Relaxed structures from a DFT study of the gas-phase silylation Ru(dmpd)2 + SiH4 → Ru(SiH3)(dmpd) + Hdmpd; Hdmpd: 2,4-dimethyl-1,3-pentadiene, dmpd: 2,4-dimethylpentadienyl

They can include metastable forms and fragments. Learned potentials proposed many of the starting structures.

The products' complex (14 C, 26 H, 1 Ru and 1 Si atoms, singlet), relaxed in ωB97X-D3(BJ):
42
pbc="F F F"
Ru -0.079 -0.241 -0.324
C 1.161 -1.714 0.649
H 2.008 -2.129 0.091
H 0.544 -2.481 1.108
C 1.398 -0.437 1.256
C 2.766 0.2 1.26
H 3.244 0.02 2.237
H 2.716 1.289 1.105
H 3.416 -0.242 0.494
C 0.28 0.321 1.72
H 0.441 1.38 1.951
C -1.045 -0.229 1.704
C -1.361 -1.503 2.481
H -1.523 -1.218 3.535
H -0.567 -2.255 2.474
C -2.18 0.764 1.875
H -2.434 0.878 2.944
H -1.927 1.755 1.479
H -3.086 0.405 1.362
C 0.285 -0.964 -2.337
H -0.577 -0.773 -2.973
H 0.712 -1.961 -2.489
C 1.235 0.069 -2.068
C 2.713 -0.22 -2.177
H 3.328 0.519 -1.645
H 2.944 -1.223 -1.789
H 3.006 -0.207 -3.239
C 0.823 1.349 -1.599
H 1.626 2.044 -1.331
C -0.497 1.73 -1.196
C -1.618 0.867 -1.393
H -2.535 1.17 -0.877
H -1.81 0.407 -2.362
C -0.635 3.063 -0.494
H -0.645 3.865 -1.25
H -1.583 3.129 0.057
H 0.195 3.261 0.2
Si -1.77 -1.86 -0.585
H -1.439 -3.203 -0.01
H -3.087 -1.497 0.029
H -2.151 -2.156 -2.003
H -2.292 -1.971 2.13
